Relaxed structures: P63/mmc Zr(0001) on Pbcn CaNb2O6(100)

10 cells of Zr(0001) on 3 of CaNb2O6(100), with [1-100] along [010]; the film is strained by +2.3% and −3.5% in the plane and +0.2% along its normal. The learned potential PET-MAD placed the film on the substrate, for up to three pairs of terminations. DFT then relaxed up to 6 Å on each side of the interface, with the rest of the substrate held and the rest of the film rigid, and the same atoms of each slab alone.

The interface (Ca18Nb36O108Zr50), relaxed in r2SCAN+rVV10:
212
Lattice="0 5.7365 0 -15.6189 0 0 0 0 48" pbc="T T F"
Ca -11.64 4.185 6.87
Ca -6.434 4.185 6.87
Ca -1.227 4.185 6.87
O -12.452 2.338 7.655
O -7.246 2.338 7.655
O -2.04 2.338 7.655
O -15.035 3.453 7.792
O -9.829 3.453 7.792
O -4.622 3.453 7.792
O -10.555 0.3 7.86
O -5.349 0.3 7.86
O -0.143 0.3 7.86
O -13.069 5.35 7.958
O -7.862 5.35 7.958
O -2.656 5.35 7.958
Nb -11.971 1.117 8.848
Nb -6.765 1.117 8.848
Nb -1.558 1.117 8.848
Nb -14.569 4.713 8.959
Nb -9.363 4.713 8.959
Nb -4.157 4.713 8.959
O -13.682 0.835 10.041
O -8.476 0.835 10.041
O -3.269 0.835 10.041
O -11.066 4.96 10.092
O -5.86 4.96 10.092
O -0.654 4.96 10.092
O -11.067 2.091 10.268
O -5.861 2.091 10.268
O -0.654 2.091 10.268
O -13.665 3.67 10.315
O -8.458 3.67 10.315
O -3.252 3.67 10.315
Nb -14.582 1.801 11.458
Nb -9.375 1.801 11.458
Nb -4.169 1.801 11.458
Nb -11.973 3.944 11.462
Nb -6.767 3.944 11.462
Nb -1.561 3.944 11.462
O -13.075 2.479 12.45
O -7.869 2.479 12.45
O -2.663 2.479 12.45
O -10.472 3.258 12.45
O -5.266 3.258 12.45
O -0.059 3.258 12.45
O -15.129 0.541 12.602
O -9.922 0.541 12.602
O -4.716 0.541 12.602
O -12.525 5.195 12.602
O -7.319 5.195 12.602
O -2.113 5.195 12.602
Ca -11.714 1.287 13.931
Ca -6.508 1.287 13.931
Ca -1.302 1.287 13.931
Ca -14.317 4.449 13.931
Ca -9.111 4.449 13.931
Ca -3.905 4.449 13.931
O -13.506 0.541 15.259
O -8.3 0.541 15.259
O -3.093 0.541 15.259
O -10.903 5.195 15.259
O -5.697 5.195 15.259
O -0.49 5.195 15.259
O -15.559 2.479 15.412
O -10.353 2.479 15.412
O -5.147 2.479 15.412
O -12.956 3.258 15.412
O -7.75 3.258 15.412
O -2.544 3.258 15.412
Nb -14.057 1.794 16.403
Nb -8.851 1.794 16.403
Nb -3.645 1.794 16.403
Nb -11.454 3.942 16.403
Nb -6.248 3.942 16.403
Nb -1.041 3.942 16.403
O -12.369 2.077 17.567
O -7.163 2.077 17.567
O -1.957 2.077 17.567
O -14.972 3.659 17.567
O -9.766 3.659 17.567
O -4.56 3.659 17.567
O -14.972 0.791 17.785
O -9.766 0.791 17.785
O -4.56 0.791 17.785
O -12.369 4.945 17.785
O -7.163 4.945 17.785
O -1.957 4.945 17.785
Nb -11.454 1.074 18.949
Nb -6.248 1.074 18.949
Nb -1.041 1.074 18.949
Nb -14.057 4.662 18.949
Nb -8.851 4.662 18.949
Nb -3.645 4.662 18.949
O -12.956 0.39 19.94
O -7.75 0.39 19.94
O -2.544 0.39 19.94
O -15.559 5.347 19.94
O -10.353 5.347 19.94
O -5.147 5.347 19.94
O -10.903 2.327 20.093
O -5.697 2.327 20.093
O -0.49 2.327 20.093
O -13.506 3.41 20.093
O -8.3 3.41 20.093
O -3.093 3.41 20.093
Ca -14.317 1.581 21.421
Ca -9.111 1.581 21.421
Ca -3.905 1.581 21.421
Ca -11.714 4.156 21.421
Ca -6.508 4.156 21.421
Ca -1.302 4.156 21.421
O -12.525 2.327 22.75
O -7.319 2.327 22.75
O -2.113 2.327 22.75
O -15.129 3.41 22.75
O -9.922 3.41 22.75
O -4.716 3.41 22.75
O -10.472 0.39 22.902
O -5.266 0.39 22.902
O -0.059 0.39 22.902
O -13.075 5.347 22.902
O -7.869 5.347 22.902
O -2.663 5.347 22.902
Nb -6.79 1.05 23.891
Nb -11.967 1.06 23.888
Nb -1.563 1.068 23.894
Nb -9.375 4.647 23.895
Nb -14.57 4.657 23.886
Nb -4.165 4.652 23.887
O -11.07 4.892 24.974
O -5.849 4.892 24.972
O -0.649 4.966 25.037
O -8.508 0.741 25.141
O -13.702 0.761 25.089
O -3.242 0.757 25.172
O -13.682 3.59 25.23
O -8.473 3.556 25.206
O -5.833 1.942 25.311
O -11.064 1.951 25.343
O -0.681 2.079 25.299
O -3.251 3.639 25.297
Nb -6.789 3.854 26.303
Nb -11.934 3.847 26.355
Nb -1.517 3.918 26.396
Nb -14.545 1.795 26.475
Nb -9.363 1.713 26.609
Nb -4.137 1.794 26.55
O -10.356 3.33 27.298
O -5.212 3.316 27.261
O -15.581 3.359 27.273
O -7.271 5.201 27.338
O -13.085 2.515 27.435
O -7.868 2.49 27.431
O -12.421 5.198 27.392
O -2.614 2.555 27.471
O -1.914 5.22 27.686
O -15.205 0.72 27.838
O -9.918 0.749 28.118
O -4.535 0.818 28.09
Ca -3.854 4.425 28.467
Ca -14.147 4.457 28.497
Ca -8.896 4.391 28.567
Zr -1.117 0.618 29.387
Zr -10.6 1.085 30.217
Zr -4.679 1.282 30.299
Zr -13.883 1.469 30.998
Zr -7.644 1.505 31.003
Zr -2.501 3.14 31.099
Zr -11.997 3.972 31.069
Zr -5.772 4.202 31.18
Zr -15.273 4.35 31.37
Zr -9.059 4.321 31.533
Zr -2.689 0.171 32.535
Zr -12.118 0.279 33.273
Zr -5.843 0.415 33.372
Zr -15.311 0.558 33.545
Zr -4.184 3.077 33.5
Zr -8.991 0.536 33.601
Zr -10.651 3.108 33.616
Zr -13.642 3.248 33.621
Zr -7.304 3.226 33.635
Zr -1.209 3.301 33.731
Zr -13.684 1.483 36.114
Zr -10.56 1.483 36.114
Zr -7.437 1.483 36.114
Zr -4.313 1.483 36.114
Zr -1.189 1.483 36.114
Zr -15.246 4.351 36.114
Zr -12.122 4.351 36.114
Zr -8.999 4.351 36.114
Zr -5.875 4.351 36.114
Zr -2.751 4.351 36.114
Zr -15.243 0.413 38.726
Zr -12.119 0.413 38.726
Zr -8.995 0.413 38.726
Zr -5.872 0.413 38.726
Zr -2.748 0.413 38.726
Zr -13.681 3.281 38.726
Zr -10.557 3.281 38.726
Zr -7.434 3.281 38.726
Zr -4.31 3.281 38.726
Zr -1.186 3.281 38.726
Zr -13.696 1.469 41.155
Zr -10.572 1.469 41.155
Zr -7.448 1.469 41.155
Zr -4.325 1.469 41.155
Zr -1.201 1.469 41.155
Zr -15.258 4.337 41.155
Zr -12.134 4.337 41.155
Zr -9.01 4.337 41.155
Zr -5.886 4.337 41.155
Zr -2.763 4.337 41.155

The strained slab of P63/mmc Zr(0001) alone (Zr50), relaxed in r2SCAN+rVV10:
50
Lattice="0 5.7365 0 -15.6189 0 0 0 0 24" pbc="T T F"
Zr -13.713 1.365 6.952
Zr -10.593 1.367 6.953
Zr -7.469 1.368 6.951
Zr -4.344 1.366 6.952
Zr -1.221 1.366 6.954
Zr -15.279 4.235 6.954
Zr -12.155 4.237 6.952
Zr -9.028 4.238 6.953
Zr -5.908 4.237 6.955
Zr -2.782 4.235 6.953
Zr -15.28 0.28 9.371
Zr -12.157 0.279 9.369
Zr -9.033 0.281 9.369
Zr -5.909 0.281 9.37
Zr -2.786 0.277 9.369
Zr -13.718 3.147 9.37
Zr -10.595 3.15 9.371
Zr -7.472 3.149 9.37
Zr -4.347 3.147 9.371
Zr -1.224 3.148 9.371
Zr -13.714 1.392 11.999
Zr -10.591 1.392 11.999
Zr -7.467 1.392 11.999
Zr -4.343 1.392 11.999
Zr -1.219 1.392 11.999
Zr -15.276 4.26 11.999
Zr -12.153 4.26 11.999
Zr -9.029 4.26 11.999
Zr -5.905 4.26 11.999
Zr -2.781 4.26 11.999
Zr -15.273 0.322 14.611
Zr -12.149 0.322 14.611
Zr -9.026 0.322 14.611
Zr -5.902 0.322 14.611
Zr -2.778 0.322 14.611
Zr -13.711 3.19 14.611
Zr -10.588 3.19 14.611
Zr -7.464 3.19 14.611
Zr -4.34 3.19 14.611
Zr -1.216 3.19 14.611
Zr -13.726 1.378 17.04
Zr -10.602 1.378 17.04
Zr -7.478 1.378 17.04
Zr -4.355 1.378 17.04
Zr -1.231 1.378 17.04
Zr -15.288 4.246 17.04
Zr -12.164 4.246 17.04
Zr -9.04 4.246 17.04
Zr -5.917 4.246 17.04
Zr -2.793 4.246 17.04
